Relaxed surfaces of CsTe4Rh28 (P4/mmm)

Miller indices refer to the conventional cell with roughly a = 5.4 Å, c = 19.9 Å. A slab's termination, or an adsorbate's site, needn't be the most stable one. Unless it was free, the lattice is the bulk crystal's, which may come from another functional.

A (001) slab (2 Cs, 56 Rh and 8 Te atoms), relaxed in r2SCAN+rVV10:
66
Lattice="7.6474 0 0 0 7.6474 0 0 0 36.5348" pbc="T T F"
Cs 0 0 8.522
Te 1.943 1.943 10.881
Te 5.704 1.943 10.881
Te 1.943 5.704 10.881
Te 5.704 5.704 10.881
Rh 1.91 0 12.613
Rh 5.738 0 12.613
Rh 0 1.91 12.613
Rh 3.824 1.912 12.648
Rh 1.912 3.824 12.648
Rh 5.735 3.824 12.648
Rh 0 5.738 12.613
Rh 3.824 5.735 12.648
Rh 0 0 14.517
Rh 3.824 0 14.524
Rh 1.907 1.907 14.508
Rh 5.74 1.907 14.508
Rh 0 3.824 14.524
Rh 3.824 3.824 14.536
Rh 1.907 5.74 14.508
Rh 5.74 5.74 14.508
Rh 1.911 0 16.384
Rh 5.736 0 16.384
Rh 0 1.911 16.384
Rh 3.824 1.911 16.385
Rh 1.911 3.824 16.385
Rh 5.737 3.824 16.385
Rh 0 5.736 16.384
Rh 3.824 5.737 16.385
Rh 0 0 18.266
Rh 3.824 0 18.267
Rh 1.912 1.912 18.267
Rh 5.736 1.912 18.267
Rh 0 3.824 18.267
Rh 3.824 3.824 18.269
Rh 1.912 5.736 18.267
Rh 5.736 5.736 18.267
Rh 1.913 0 20.15
Rh 5.735 0 20.15
Rh 0 1.913 20.15
Rh 0 5.735 20.15
Rh 3.824 1.913 20.151
Rh 1.913 3.824 20.151
Rh 5.735 3.824 20.151
Rh 3.824 5.735 20.151
Rh 0 0 21.999
Rh 3.824 0 22.01
Rh 1.916 1.916 22.027
Rh 5.731 1.916 22.027
Rh 0 3.824 22.01
Rh 3.824 3.824 22.018
Rh 1.916 5.731 22.027
Rh 5.731 5.731 22.027
Rh 1.912 0 23.887
Rh 5.736 0 23.887
Rh 0 1.912 23.887
Rh 3.824 1.914 23.921
Rh 1.914 3.824 23.921
Rh 5.733 3.824 23.921
Rh 0 5.736 23.887
Rh 3.824 5.733 23.921
Te 1.881 1.881 25.654
Te 5.767 1.881 25.654
Te 1.881 5.767 25.654
Te 5.767 5.767 25.654
Cs 3.824 3.824 28.013

A (211) slab (5 Cs, 140 Rh and 20 Te atoms), relaxed in r2SCAN+rVV10 with the first 66 atoms held:
165
Lattice="12.0917 0 0 -4.8367 20.2994 0 0 0 28.0803" pbc="T T F"
Rh 1.209 14.728 11.794
Rh 7.255 14.745 11.792
Te 3.627 3.538 11.919
Rh -0.604 9.071 11.864
Rh 5.441 9.071 11.863
Cs 9.673 0.864 12.239
Rh 1.209 11.014 12.239
Rh 7.255 11.014 12.239
Rh -3.023 16.681 12.167
Rh 3.024 16.681 12.169
Rh -0.605 5.347 12.31
Rh 5.441 5.347 12.311
Rh -3.023 12.957 12.615
Rh 3.023 12.957 12.615
Te -1.209 18.49 12.56
Rh 1.209 7.3 12.685
Rh 7.255 7.283 12.687
Rh -1.209 14.889 12.992
Rh 4.837 14.869 12.995
Te 7.255 3.682 13.119
Rh 3.023 9.216 13.064
Rh 9.069 9.216 13.064
Rh -1.209 11.158 13.44
Rh 4.837 11.158 13.44
Rh 0.604 16.825 13.37
Rh 6.65 16.825 13.369
Rh 3.024 5.491 13.511
Rh 9.069 5.491 13.51
Rh 0.605 13.101 13.815
Rh 6.651 13.101 13.816
Te 2.418 18.634 13.761
Rh -1.209 7.427 13.888
Rh 4.837 7.447 13.885
Rh 2.418 15.033 14.193
Rh 8.464 15.016 14.195
Te 10.882 3.826 14.32
Rh 0.605 9.36 14.264
Rh 6.651 9.36 14.265
Cs 4.837 1.152 14.64
Rh 2.418 11.302 14.64
Rh 8.464 11.302 14.64
Rh -1.813 16.969 14.57
Rh 4.232 16.969 14.568
Rh 0.604 5.635 14.712
Rh 6.65 5.635 14.711
Rh -1.814 13.245 15.016
Rh 4.232 13.245 15.017
Te 6.046 18.778 14.961
Rh 2.418 7.571 15.088
Rh 8.464 7.588 15.086
Rh 0 15.157 15.396
Rh 6.046 15.177 15.393
Te 2.418 3.97 15.52
Rh -1.814 9.504 15.465
Rh 4.232 9.504 15.465
Rh 0 11.446 15.841
Rh 6.046 11.446 15.841
Rh 1.813 17.113 15.77
Rh 7.859 17.113 15.771
Rh 4.232 5.779 15.911
Rh 10.279 5.779 15.912
Rh 1.814 13.389 16.217
Rh 7.86 13.389 16.217
Te -2.418 18.922 16.162
Rh 0 7.735 16.286
Rh 6.046 7.715 16.289
Te 3.239 5.165 7.535
Rh 5.811 6.201 8.035
Rh 8.385 14.151 8.307
Rh 2.42 14.167 8.363
Rh 0.603 8.71 8.459
Rh 6.569 8.693 8.473
Rh -1.909 15.922 8.549
Te 7.813 4.55 8.583
Rh 0.681 5.153 8.625
Rh 4.25 15.942 8.563
Te -0.091 17.684 8.609
Rh 2.387 10.603 8.788
Rh 8.414 10.557 8.813
Cs 2.892 1.303 8.904
Rh 8.367 7 9.078
Rh -1.875 12.473 9.141
Rh 4.203 12.489 9.148
Rh 2.428 6.997 9.17
Rh -0.007 14.365 9.438
Rh 6.039 14.367 9.447
Rh -1.824 8.805 9.506
Rh 4.202 8.841 9.514
Rh 7.903 16.249 9.717
Rh 1.788 16.3 9.685
Rh 10.232 5.224 9.801
Rh 6.01 10.771 9.82
Rh 4.266 5.138 9.902
Rh -0.039 10.756 9.854
Te 3.636 18.053 9.94
Rh 7.822 12.626 10.242
Rh 0.001 7.005 10.281
Rh 1.771 12.63 10.261
Te -0.092 3.488 10.413
Rh 6.028 7.023 10.389
Rh -2.41 14.549 10.63
Rh 3.63 14.576 10.62
Rh 7.883 8.938 10.741
Rh 1.815 8.971 10.727
Rh 5.465 16.52 10.925
Rh -0.602 16.552 10.904
Rh 1.808 5.152 11.069
Rh 7.883 5.208 11.081
Rh -2.398 10.854 11.095
Rh 3.651 10.869 11.103
Te 7.311 18.294 11.194
Rh 3.615 7.141 11.524
Rh 9.686 7.127 11.482
Rh -0.596 12.796 11.452
Rh 5.458 12.782 11.47
Rh 1.807 9.665 16.629
Rh 7.84 9.677 16.611
Rh -2.407 15.313 16.557
Rh 3.615 15.333 16.599
Te 6.013 4.177 16.886
Rh -2.443 11.597 16.977
Rh 3.603 11.603 16.982
Rh -0.595 17.306 17.002
Rh 5.419 17.256 17.008
Rh 1.808 5.905 17.175
Rh 7.836 5.953 17.154
Rh 5.416 13.522 17.336
Rh 3.612 7.907 17.439
Rh -0.607 13.486 17.354
Rh 9.671 7.88 17.457
Rh 7.274 15.44 17.689
Te 1.31 18.964 17.656
Rh -0.556 9.829 17.818
Rh 5.475 9.834 17.844
Rh 1.206 15.452 17.799
Cs -0.169 0.951 17.992
Te 9.654 4.41 18.136
Rh 1.25 11.704 18.228
Rh -3.055 17.319 18.17
Rh 7.293 11.69 18.251
Rh 3.066 17.225 18.283
Rh -0.581 6.162 18.392
Rh 5.394 6.216 18.361
Rh 1.216 8.094 18.643
Rh 7.262 8.1 18.649
Rh -2.993 13.616 18.582
Rh 3.032 13.652 18.576
Rh 3.089 9.983 18.943
Rh 9.113 9.966 18.909
Rh -1.218 15.464 18.908
Rh 4.934 15.446 19.005
Rh -1.174 11.852 19.294
Rh 4.889 11.905 19.268
Rh 0.536 17.301 19.446
Te 1.295 4.796 19.48
Rh 9.058 6.526 19.522
Rh 3.121 6.556 19.539
Te 5.489 17.887 19.527
Rh 0.604 13.747 19.623
Rh 6.727 13.758 19.61
Rh -1.206 8.294 19.72
Rh 4.924 8.314 19.782
Rh 7.517 16.233 20.047
Te -2.037 17.29 20.533
Cs 7.425 10.565 21.764

A (102) slab (3 Cs, 84 Rh and 12 Te atoms), relaxed in r2SCAN+rVV10 with the first 37 atoms held:
99
Lattice="5.4076 0 0 0 22.8732 0 0 0 30.3744" pbc="T T F"
Rh 1.352 7.344 12.655
Rh 4.055 7.344 12.655
Rh 0 5.044 12.955
Rh 2.704 5.044 12.955
Rh 1.352 2.745 13.255
Rh 4.055 2.745 13.255
Rh 0 0.472 13.57
Rh 2.704 0.455 13.561
Rh 1.351 21.035 13.863
Rh 4.056 21.035 13.863
Te 2.704 12.83 14.064
Te 0 18.854 14.228
Rh 1.351 10.65 14.428
Rh 4.056 10.65 14.428
Rh 2.704 8.34 14.723
Rh 0 8.356 14.732
Rh 1.352 6.065 15.037
Rh 4.055 6.065 15.037
Rh 0 3.766 15.337
Rh 2.704 3.766 15.337
Cs 0 15.203 15.337
Rh 1.352 1.467 15.638
Rh 4.055 1.467 15.638
Rh 0 22.05 15.943
Rh 2.704 22.065 15.951
Rh 1.351 19.756 16.247
Rh 4.056 19.756 16.247
Te 0 11.551 16.447
Te 2.704 17.575 16.611
Rh 1.351 9.371 16.811
Rh 4.056 9.371 16.811
Rh 0 7.06 17.105
Rh 2.704 7.077 17.114
Rh 1.352 4.787 17.42
Rh 4.055 4.787 17.42
Rh 0 2.488 17.72
Rh 2.704 2.488 17.72
Te 2.704 14.591 8.002
Rh 2.704 7.532 8.345
Rh 0 7.515 8.357
Rh 1.349 5.294 8.591
Rh 4.058 5.294 8.591
Rh 0 3.058 8.868
Rh 2.704 3.084 8.857
Rh 1.368 0.86 9.128
Rh 4.04 0.86 9.128
Cs 0 17.172 9.122
Te 0 21.542 9.295
Rh 1.373 13.011 9.493
Rh 4.035 13.011 9.493
Rh 2.704 10.839 10.043
Rh 0 10.875 10.006
Rh 1.356 8.618 10.29
Rh 4.052 8.618 10.29
Rh 0 6.304 10.622
Rh 2.704 6.313 10.625
Rh 1.356 4.014 10.925
Rh 4.051 4.014 10.925
Rh 0 1.725 11.215
Rh 2.704 1.733 11.192
Te 0 14.074 11.343
Rh 1.345 22.306 11.449
Rh 4.062 22.306 11.449
Te 2.704 20.135 11.821
Rh 1.337 11.965 12.02
Rh 4.07 11.965 12.02
Rh 0 9.629 12.338
Rh 2.704 9.625 12.369
Rh 1.35 0.202 18.01
Rh 4.058 0.202 18.01
Rh 0 20.776 18.317
Rh 2.704 20.782 18.281
Rh 1.338 18.433 18.647
Rh 4.07 18.433 18.647
Te 2.704 10.271 18.853
Rh 1.344 8.101 19.23
Rh 4.064 8.101 19.23
Te 0 16.338 19.344
Rh 0 5.812 19.441
Rh 2.704 5.798 19.47
Rh 1.358 3.499 19.757
Rh 4.05 3.499 19.757
Rh 0 1.195 20.082
Rh 2.704 1.184 20.07
Rh 1.355 21.814 20.332
Rh 4.053 21.814 20.332
Rh 0 19.558 20.646
Rh 2.704 19.583 20.608
Rh 1.373 17.42 21.182
Rh 4.035 17.42 21.182
Te 0 8.874 21.388
Rh 1.358 6.658 21.539
Rh 4.049 6.658 21.539
Cs 0 13.189 21.499
Rh 0 4.483 21.798
Rh 2.704 4.474 21.816
Rh 1.35 2.264 22.024
Rh 4.058 2.264 22.024
Te 2.704 15.79 22.622

A (211) slab (5 Cs, 140 Rh and 20 Te atoms), relaxed in r2SCAN+rVV10 with the first 61 atoms held:
165
Lattice="12.0917 0 0 -4.8367 20.2994 0 0 0 28.386" pbc="T T F"
Rh -1.813 16.969 12.097
Rh 4.232 16.969 12.096
Cs 4.837 1.152 12.168
Rh 0.604 5.635 12.24
Rh 6.65 5.635 12.238
Rh 2.418 11.302 12.168
Rh 8.464 11.302 12.168
Rh -1.814 13.245 12.543
Rh 4.232 13.245 12.544
Te 6.046 18.778 12.488
Rh 2.418 7.571 12.615
Rh 8.464 7.588 12.613
Rh 0 15.157 12.923
Rh 6.046 15.177 12.92
Te 2.418 3.97 13.047
Rh -1.814 9.504 12.992
Rh 4.232 9.504 12.993
Rh 1.813 17.113 13.297
Rh 7.859 17.113 13.298
Rh 4.232 5.779 13.438
Rh 10.279 5.779 13.44
Rh 0 11.446 13.368
Rh 6.046 11.446 13.368
Rh 1.814 13.389 13.744
Rh 7.86 13.389 13.744
Te -2.418 18.922 13.689
Rh 0 7.735 13.813
Rh 6.046 7.715 13.816
Rh -2.418 15.321 14.121
Rh 3.627 15.304 14.123
Te 6.046 4.114 14.248
Rh 1.814 9.648 14.193
Rh 7.86 9.648 14.193
Rh -0.604 17.257 14.497
Rh 5.442 17.257 14.498
Cs 0 1.441 14.569
Rh 1.813 5.923 14.64
Rh 7.859 5.923 14.641
Rh -2.418 11.59 14.569
Rh 3.627 11.59 14.569
Rh -0.605 13.533 14.945
Rh 5.441 13.533 14.944
Te 1.209 19.066 14.89
Rh 3.627 7.876 15.014
Rh 9.673 7.859 15.016
Rh 7.255 15.446 15.324
Rh 1.209 15.465 15.322
Te 9.673 4.258 15.448
Rh -0.605 9.792 15.394
Rh 5.441 9.792 15.393
Rh -3.024 17.401 15.698
Rh 3.023 17.402 15.699
Rh -0.604 6.067 15.839
Rh 5.442 6.067 15.841
Rh 1.209 11.734 15.769
Rh 7.255 11.734 15.769
Rh -3.023 13.677 16.145
Rh 3.023 13.677 16.145
Te 4.837 19.21 16.09
Rh 1.209 8.003 16.217
Rh 7.255 8.023 16.215
Te 10.229 5.316 7.509
Rh -0.008 7.183 7.927
Rh 4.729 15.141 8.173
Te 6.663 16.896 8.284
Rh 7.835 9.034 8.394
Rh -0.626 16.199 8.516
Te 1.885 5.373 8.591
Rh 7.819 5.498 8.553
Rh -2.448 10.897 8.736
Rh 3.614 10.887 8.767
Rh 3.611 7.296 9.088
Rh 9.644 7.323 9.068
Rh -0.636 12.792 9.083
Rh 5.373 12.784 9.089
Cs 10.103 0.427 9.282
Rh 7.171 14.579 9.35
Rh 1.181 14.652 9.429
Rh -0.629 9.139 9.487
Rh 5.429 9.135 9.468
Rh 3.06 16.423 9.619
Rh -3.074 16.502 9.649
Rh -0.555 5.392 9.762
Rh 5.402 5.551 9.78
Rh 1.192 11.015 9.816
Rh 7.225 11.082 9.791
Te -1.29 18.305 9.831
Rh 2.975 12.98 10.101
Rh 7.216 7.327 10.222
Rh -3.033 12.971 10.155
Te 7.162 3.787 10.349
Rh 1.198 7.406 10.261
Rh -1.234 14.847 10.547
Rh 2.988 9.253 10.626
Rh 4.843 14.856 10.634
Rh 9.046 9.265 10.665
Rh 0.609 16.782 10.792
Rh 6.677 16.803 10.877
Rh 3.055 5.514 10.983
Rh 9.06 5.494 10.97
Rh -1.191 11.168 11.018
Rh 4.845 11.165 11.025
Te 2.465 18.521 11.068
Rh 4.825 7.45 11.43
Rh 0.609 13.067 11.397
Rh 6.679 13.091 11.413
Rh -1.201 7.425 11.451
Te 10.88 3.83 11.718
Rh 8.463 15.016 11.721
Rh 0.604 9.389 11.835
Rh 6.662 9.357 11.831
Rh 2.417 15.011 11.76
Rh -1.204 15.616 16.521
Rh 4.835 15.621 16.501
Rh 9.073 9.945 16.559
Rh 3.011 9.967 16.553
Te 1.177 4.449 16.794
Rh -1.233 11.896 16.91
Rh 4.823 11.869 16.913
Rh 6.644 17.555 16.9
Rh 0.602 17.585 16.972
Rh 3 6.23 17.08
Rh 9.065 6.195 17.122
Rh 0.586 13.827 17.297
Rh 6.615 13.784 17.277
Rh -1.23 8.171 17.369
Rh 4.832 8.175 17.387
Te -3.661 19.298 17.535
Rh 0.616 10.108 17.732
Rh 6.685 10.117 17.743
Rh -3.624 15.728 17.663
Rh 2.431 15.733 17.701
Cs 7.491 1.552 17.794
Te 4.822 4.665 18.059
Rh 2.462 12.024 18.141
Rh 4.249 17.671 18.128
Rh 8.491 11.977 18.151
Rh -1.811 17.636 18.197
Rh 6.67 6.431 18.319
Rh 0.546 6.474 18.287
Rh -1.775 13.868 18.543
Rh 4.272 13.897 18.515
Rh 2.418 8.329 18.609
Rh 8.452 8.379 18.574
Rh -1.769 10.254 18.873
Rh 4.249 10.262 18.917
Rh 0.022 15.827 18.906
Rh 6.071 15.78 18.867
Te 0 19.292 18.91
Rh 6.1 12.147 19.228
Rh 0.062 12.159 19.221
Rh 1.883 17.671 19.345
Te 8.529 5.062 19.439
Rh 4.224 6.775 19.441
Rh 7.818 17.552 19.363
Rh 10.348 6.827 19.463
Rh 6.036 8.568 19.645
Rh 7.882 14.04 19.567
Rh 1.875 14.078 19.582
Cs 2.343 2.07 19.652
Rh 0.069 8.566 19.714
Rh -2.433 15.869 19.934
Rh 1.853 10.403 20.001
Rh 3.701 15.879 19.998
Te 4.051 18.359 20.603

A (111) slab (3 Cs, 84 Rh and 12 Te atoms), relaxed in r2SCAN+rVV10 with the first 41 atoms held:
99
Lattice="7.6474 0 0 3.8237 20.5143 0 0 0 28.1986" pbc="T T F"
Te 1.912 1.577 11.947
Te 5.736 1.577 11.947
Rh 3.824 12.86 12.142
Rh 7.647 12.863 12.142
Rh 3.824 3.295 12.272
Rh 7.647 3.295 12.274
Rh 5.735 14.725 12.495
Rh 9.56 14.725 12.495
Rh 1.912 5.14 12.623
Rh 5.736 5.14 12.623
Rh 3.824 6.981 12.972
Rh 7.647 6.981 12.972
Rh 1.912 8.832 13.323
Rh 5.736 8.832 13.323
Cs 3.824 19.089 13.323
Rh 3.824 10.683 13.675
Rh 7.647 10.683 13.674
Rh 5.736 12.524 14.024
Rh 9.559 12.524 14.024
Rh 1.911 2.939 14.151
Rh 5.737 2.939 14.151
Rh 3.824 14.368 14.373
Rh 7.647 14.368 14.374
Rh 3.824 4.8 14.504
Rh 7.647 4.803 14.505
Te 5.736 16.087 14.7
Te 9.559 16.087 14.7
Rh 1.912 6.624 14.85
Rh 5.735 6.624 14.85
Rh 3.824 8.475 15.202
Rh 7.647 8.475 15.202
Rh 5.735 10.326 15.553
Rh 9.56 10.326 15.553
Te 1.912 0.864 15.703
Te 5.736 0.864 15.703
Rh 7.647 12.148 15.898
Rh 3.824 12.15 15.899
Rh 3.824 2.582 16.03
Rh 7.647 2.583 16.029
Rh 5.737 14.012 16.252
Rh 9.558 14.012 16.252
Te 1.902 2.724 7.828
Te 5.745 2.724 7.828
Rh 3.824 4.215 8.534
Rh 7.647 4.237 8.525
Rh 1.917 5.933 8.972
Rh 5.73 5.933 8.972
Cs 7.647 20.076 9.189
Rh 3.824 7.719 9.348
Rh 7.647 7.716 9.348
Rh 1.911 9.513 9.71
Rh 5.736 9.513 9.71
Rh 3.824 11.322 10.024
Rh 7.647 11.324 10.025
Rh 1.912 3.636 10.319
Rh 5.736 3.636 10.319
Rh 5.733 13.141 10.349
Rh 9.562 13.141 10.349
Rh 3.824 14.912 10.601
Rh 7.647 14.906 10.594
Te 5.738 16.586 10.575
Te 9.556 16.586 10.575
Rh 3.824 5.493 10.757
Rh 7.647 5.493 10.758
Rh 1.912 7.33 11.129
Rh 5.736 7.33 11.129
Rh 3.824 9.176 11.501
Rh 7.647 9.177 11.5
Rh 5.736 11.03 11.825
Rh 9.559 11.03 11.825
Rh 1.912 4.442 16.34
Rh 5.736 4.442 16.34
Rh 3.824 6.306 16.696
Rh 7.647 6.307 16.697
Rh 1.912 8.107 17.058
Rh 5.735 8.107 17.058
Rh 3.824 9.917 17.375
Rh 7.647 9.917 17.375
Cs 7.647 18.369 17.407
Rh 5.736 11.78 17.736
Rh 9.559 11.78 17.736
Rh 1.912 2.385 17.894
Rh 5.735 2.385 17.894
Rh 3.824 4.141 18.133
Rh 7.647 4.139 18.13
Rh 3.824 13.596 18.18
Rh 7.647 13.608 18.179
Rh 1.912 5.925 18.491
Rh 5.735 5.925 18.491
Te 5.726 15.206 18.684
Te 9.569 15.206 18.684
Rh 3.824 7.761 18.858
Rh 7.647 7.761 18.857
Rh 1.911 9.594 19.191
Rh 5.736 9.594 19.191
Rh 3.824 11.335 19.528
Rh 7.647 11.341 19.526
Rh 5.737 12.978 20.015
Rh 9.558 12.978 20.015

A (213) slab (5 Cs, 140 Rh and 20 Te atoms), relaxed in r2SCAN+rVV10 with the first 66 atoms held:
165
Lattice="12.0917 0 0 -2.4183 21.4208 0 0 0 29.3228" pbc="T T F"
Te 7.255 0.333 12.717
Rh 3.023 19.904 12.742
Rh 9.068 19.903 12.741
Rh 1.209 17.932 12.808
Rh 7.255 17.913 12.815
Cs 4.837 3.276 12.943
Rh 3.627 13.987 12.943
Rh 9.673 13.987 12.943
Rh -0.605 15.964 12.874
Rh 5.441 15.964 12.874
Rh 1.814 12.009 13.012
Rh 7.86 12.009 13.012
Rh 4.232 8.07 13.144
Rh 10.279 8.07 13.145
Rh 6.046 10.041 13.078
Rh 0 10.06 13.071
Te 2.418 6.219 13.169
Te 10.882 0.743 13.855
Rh 4.837 18.341 13.946
Rh 0.605 20.313 13.879
Rh 6.651 20.312 13.878
Rh 3.023 16.373 14.011
Rh 9.069 16.374 14.012
Rh -1.209 18.325 13.952
Rh 5.441 12.419 14.15
Rh 1.209 14.396 14.081
Rh 7.255 14.396 14.081
Rh 3.627 10.467 14.21
Rh 9.673 10.451 14.216
Rh -0.605 12.419 14.15
Te 6.046 6.629 14.307
Rh 1.813 8.48 14.283
Rh 7.859 8.48 14.284
Te 2.418 1.152 14.993
Rh -1.814 20.723 15.017
Rh 4.231 20.722 15.016
Rh 0.604 16.783 15.149
Rh 6.65 16.783 15.15
Rh 2.418 18.732 15.09
Rh 8.464 18.751 15.084
Cs 0 4.095 15.219
Rh -1.209 14.806 15.219
Rh 4.837 14.806 15.219
Rh 7.255 10.879 15.347
Rh 3.023 12.828 15.287
Rh 9.069 12.828 15.288
Te 9.673 7.038 15.444
Rh -0.604 8.889 15.42
Rh 5.442 8.889 15.421
Rh 1.209 10.861 15.354
Te 6.046 1.562 16.131
Rh 6.046 19.144 16.227
Rh 0 19.16 16.221
Rh 1.814 21.132 16.153
Rh 7.86 21.132 16.154
Rh -1.814 17.192 16.287
Rh 4.232 17.193 16.287
Rh 0.604 13.238 16.425
Rh 6.65 13.238 16.426
Rh 2.418 15.215 16.356
Rh 8.464 15.215 16.356
Rh -1.209 11.286 16.485
Rh 4.837 11.27 16.491
Te 1.209 7.448 16.582
Rh 3.023 9.299 16.559
Rh 9.068 9.299 16.558
Rh 6.607 17.906 8.258
Rh 4.79 16.14 8.448
Te 5.963 20.274 9.046
Rh 4.167 18.461 9.34
Rh -1.795 18.395 9.35
Rh 2.386 16.567 9.475
Rh 8.434 16.634 9.521
Rh 0.555 14.728 9.62
Rh 6.629 14.708 9.597
Te 6.882 6.406 9.727
Rh -1.25 12.784 9.706
Rh 4.807 12.808 9.662
Rh 7.183 8.983 9.765
Rh 3.024 10.866 9.771
Rh 9.001 10.852 9.775
Te 9.737 20.746 10.265
Cs 9.675 2.412 10.406
Rh 1.887 18.946 10.433
Rh 7.851 19.045 10.407
Rh 0.026 17.078 10.52
Rh 10.252 15.156 10.568
Rh 6.04 17.068 10.594
Rh 6.606 11.267 10.746
Rh 2.388 13.19 10.681
Rh 8.447 13.208 10.658
Rh 4.188 15.099 10.66
Rh 9.006 7.388 10.841
Rh 0.595 11.224 10.77
Rh 3.043 7.434 10.924
Rh 4.798 9.324 10.87
Rh 10.84 9.293 10.883
Te 1.243 21.254 11.428
Rh 5.451 19.508 11.543
Te 10.919 5.951 11.647
Rh -0.575 19.439 11.566
Rh 3.636 17.494 11.702
Rh 9.669 17.501 11.691
Rh 1.81 15.53 11.789
Rh 7.86 15.523 11.796
Rh 2.396 9.673 11.95
Rh 4.245 11.646 11.919
Rh 10.287 11.615 11.924
Rh 0 13.573 11.866
Rh 6.056 13.598 11.868
Rh 0.628 7.749 11.957
Rh 6.612 7.66 11.968
Rh 8.435 9.66 11.973
Rh 7.841 0.018 17.337
Rh 1.836 0.153 17.332
Rh 9.709 19.538 17.333
Rh -0.02 15.633 17.436
Rh 6.04 15.624 17.448
Rh 1.803 17.572 17.392
Rh 7.848 17.598 17.385
Rh 3.635 19.564 17.357
Rh 4.208 13.654 17.509
Rh 10.275 13.689 17.503
Rh 2.408 11.7 17.631
Rh 8.485 11.713 17.598
Te 9.636 1.804 17.674
Rh 6.65 9.743 17.719
Te 4.814 7.936 17.831
Rh 0.614 9.71 17.781
Cs 7.221 4.786 17.942
Rh 5.441 0.475 18.413
Rh 7.282 19.903 18.426
Rh 11.525 0.335 18.496
Rh 5.436 17.981 18.53
Rh 1.259 19.923 18.459
Rh 1.853 14.089 18.634
Rh 3.657 16.002 18.615
Rh 9.69 16.004 18.644
Rh -0.569 17.954 18.562
Rh 0.009 12.128 18.722
Rh 6.033 12.131 18.665
Rh 7.903 14.059 18.739
Te 1.186 2.133 18.94
Rh 4.188 10.209 18.866
Rh 10.257 10.195 18.92
Te 8.422 8.449 19.05
Rh 3.018 18.334 19.525
Rh 9.125 18.35 19.537
Rh -1.125 20.252 19.538
Rh 1.24 16.391 19.633
Rh 7.292 16.418 19.598
Rh 3.11 0.681 19.66
Rh -0.584 14.504 19.702
Rh 5.525 14.496 19.7
Rh 9.706 12.594 19.803
Rh 3.685 12.743 19.942
Cs 2.52 5.677 20.037
Rh 7.821 10.826 19.991
Rh 1.887 10.715 20.06
Te 5.032 2.289 20.167
Te 0.043 8.952 20.259
Rh 1.208 13.099 20.862
Rh -0.583 11.32 21.07
Rh 6.177 12.409 21.124
Te 4.269 10.678 21.401

A (101) slab (2 Cs, 56 Rh and 8 Te atoms), relaxed in r2SCAN+rVV10 with the first 31 atoms held:
66
Lattice="5.4076 0 0 0 20.8676 0 0 0 27.9547" pbc="T T F"
Rh 0 9.033 11.775
Rh 2.704 9.033 11.775
Cs 0 19.466 11.775
Rh 1.351 14.826 11.929
Rh 4.056 14.826 11.929
Te 2.704 1.199 12.473
Rh 1.352 6.863 12.592
Rh 4.055 6.863 12.592
Rh 2.704 12.645 12.744
Rh 0 12.662 12.749
Rh 0 4.722 13.418
Rh 2.704 4.703 13.413
Rh 1.352 10.502 13.569
Rh 4.055 10.502 13.569
Te 0 16.165 13.689
Rh 1.351 2.539 14.231
Rh 4.056 2.539 14.231
Rh 0 8.332 14.387
Rh 2.704 8.332 14.387
Rh 1.351 14.125 14.542
Rh 4.056 14.125 14.542
Te 0 0.499 15.084
Rh 1.352 6.162 15.204
Rh 4.055 6.162 15.204
Rh 0 11.942 15.355
Rh 2.704 11.961 15.36
Rh 0 4.002 16.024
Rh 2.704 4.019 16.029
Rh 1.352 9.801 16.181
Rh 4.055 9.801 16.181
Te 2.704 15.464 16.3
Rh 0 6.148 8.339
Rh 2.704 6.202 8.308
Rh 1.393 4.102 8.997
Rh 4.014 4.102 8.997
Rh 0 9.718 9.281
Rh 2.704 9.726 9.307
Te 0 2.014 9.634
Rh 1.353 7.611 9.996
Rh 4.055 7.611 9.996
Te 2.704 15.857 9.994
Rh 2.704 13.285 10.183
Rh 0 13.276 10.259
Rh 2.704 5.448 10.828
Rh 0 5.426 10.861
Rh 1.351 11.208 10.953
Rh 4.056 11.208 10.953
Rh 1.342 3.214 11.594
Rh 4.066 3.214 11.594
Rh 1.348 1.892 16.813
Rh 4.059 1.892 16.813
Rh 0 7.623 17
Rh 2.704 7.63 16.996
Rh 1.351 13.417 17.209
Rh 4.056 13.417 17.209
Cs 0 18.363 17.567
Rh 1.359 5.491 17.682
Rh 4.049 5.491 17.682
Rh 0 11.224 17.943
Rh 2.704 11.23 17.911
Te 2.704 0.283 18.258
Rh 1.359 9.125 18.667
Rh 4.048 9.125 18.667
Te 0 14.488 19.215
Rh 1.397 12.431 19.735
Rh 4.011 12.431 19.735
